Relaxed surfaces of Sr2NiO4 (Pnma)

Miller indices refer to the conventional cell with roughly a = 7.2 Å, b = 5.8 Å, c = 9.9 Å. A slab's termination, or an adsorbate's site, needn't be the most stable one. Unless it was free, the lattice is the bulk crystal's, which may come from another functional.

A (012) slab (16 Ni, 64 O and 32 Sr atoms, net moment 3.7 μB), relaxed in r2SCAN with the first 49 atoms held:
112
Lattice="7.1906 0 0 0.0779 15.1112 0 0 0 30.4353" pbc="T T F"
O 5.949 5.256 12.253
O 4.954 12.736 12.32
Sr 0.109 7.379 12.497
Sr 0.984 3.568 12.633
Ni 5.148 3.741 12.648
O 3.404 3.648 12.654
O 2.344 11.258 12.774
O 4.963 8.065 13.293
Ni 2.082 0.47 13.418
O 3.826 0.564 13.413
Sr 6.245 0.644 13.433
Sr 7.198 11.944 13.57
O 2.354 6.587 13.746
O 1.359 14.067 13.814
O 5.882 3.134 14.179
O 4.982 10.682 14.186
Sr 2.689 9.096 14.44
O 0.269 9.107 14.522
Sr 3.603 12.734 14.457
O 1.329 1.665 14.59
Ni 5.716 9.091 14.614
Ni 1.553 6.02 15.206
O 5.94 13.446 15.23
O 6.999 6.004 15.298
Sr 3.666 2.377 15.362
Sr 4.58 6.015 15.38
O 2.286 4.43 15.634
O 1.387 11.978 15.64
O 5.91 1.044 16.006
O 4.915 8.524 16.073
Sr 0.07 3.167 16.249
Sr 1.023 14.467 16.386
O 3.443 14.548 16.406
Ni 5.187 14.641 16.401
O 2.305 7.047 16.527
O 4.924 3.853 17.046
Ni 2.121 11.37 17.171
O 3.865 11.463 17.166
Sr 6.284 11.543 17.186
Sr 7.159 7.732 17.323
O 2.315 2.375 17.499
O 1.32 9.855 17.567
O 4.943 6.47 17.939
O 5.921 14.033 17.932
Sr 2.65 4.884 18.192
Sr 3.564 8.523 18.21
O 0.23 4.896 18.275
O 1.368 12.564 18.343
Ni 5.677 4.879 18.367
O 2.967 13.001 7.068
Ni 1.685 13.915 7.765
O 7.161 13.932 7.886
Sr 4.723 14.58 8.048
Sr 3.773 10.892 8.065
O 1.051 5.511 8.268
O 6.064 9.567 8.361
O 3.381 8.425 8.487
O 5.285 1.825 8.643
Ni 5.022 8.212 8.941
O 2.446 15.006 9.038
Sr 7.171 11.593 9.129
Sr 1.09 7.802 9.229
Ni 2.043 4.777 9.483
O 4.891 12.43 9.526
O 3.764 4.628 9.738
Sr 6.237 4.569 9.715
Sr 0.166 0.953 9.797
O 2.236 11.021 9.877
O 1.245 3.218 10.041
O 5.886 7.174 10.054
O 5.155 15.103 10.444
Sr 3.553 2.01 10.534
O 1.408 5.886 10.894
Ni 5.699 13.452 10.885
O 0.278 13.334 10.959
Sr 2.663 13.369 11.006
Ni 1.593 10.249 11.433
O 6.995 10.164 11.404
O 5.915 2.576 11.476
O 2.32 8.606 11.627
Sr 3.704 6.466 11.674
Sr 4.606 10.276 11.721
O 1.432 1.067 11.855
Sr 4.652 1.729 18.779
O 7.046 1.767 18.876
Ni 1.619 1.648 18.952
O 5.809 9.284 18.968
Sr 3.722 13.128 19.219
O 2.173 15.078 19.328
O 1.25 8.022 19.663
O 5.999 11.923 19.727
O 5.043 4.005 19.825
O 3.545 10.599 19.959
Sr 7.122 14.165 20.005
Sr 1.108 10.619 20.148
Ni 5.242 10.404 20.23
O 2.479 2.5 20.338
O 3.732 7.293 20.454
O 4.831 0.056 20.727
Sr 0.197 3.613 20.72
O 2.036 5.247 20.737
Ni 2.118 7.038 20.903
Sr 6.175 7.456 20.872
O 1.959 13.176 21.147
O 6.284 9.874 21.474
Sr 2.555 0.425 21.77
O 0.113 1.083 21.881
Sr 3.801 4.088 21.85
O 5.932 5.188 21.869
Ni 5.602 1.088 22.04
O 1.095 7.251 22.201
O 4.3 1.855 22.835
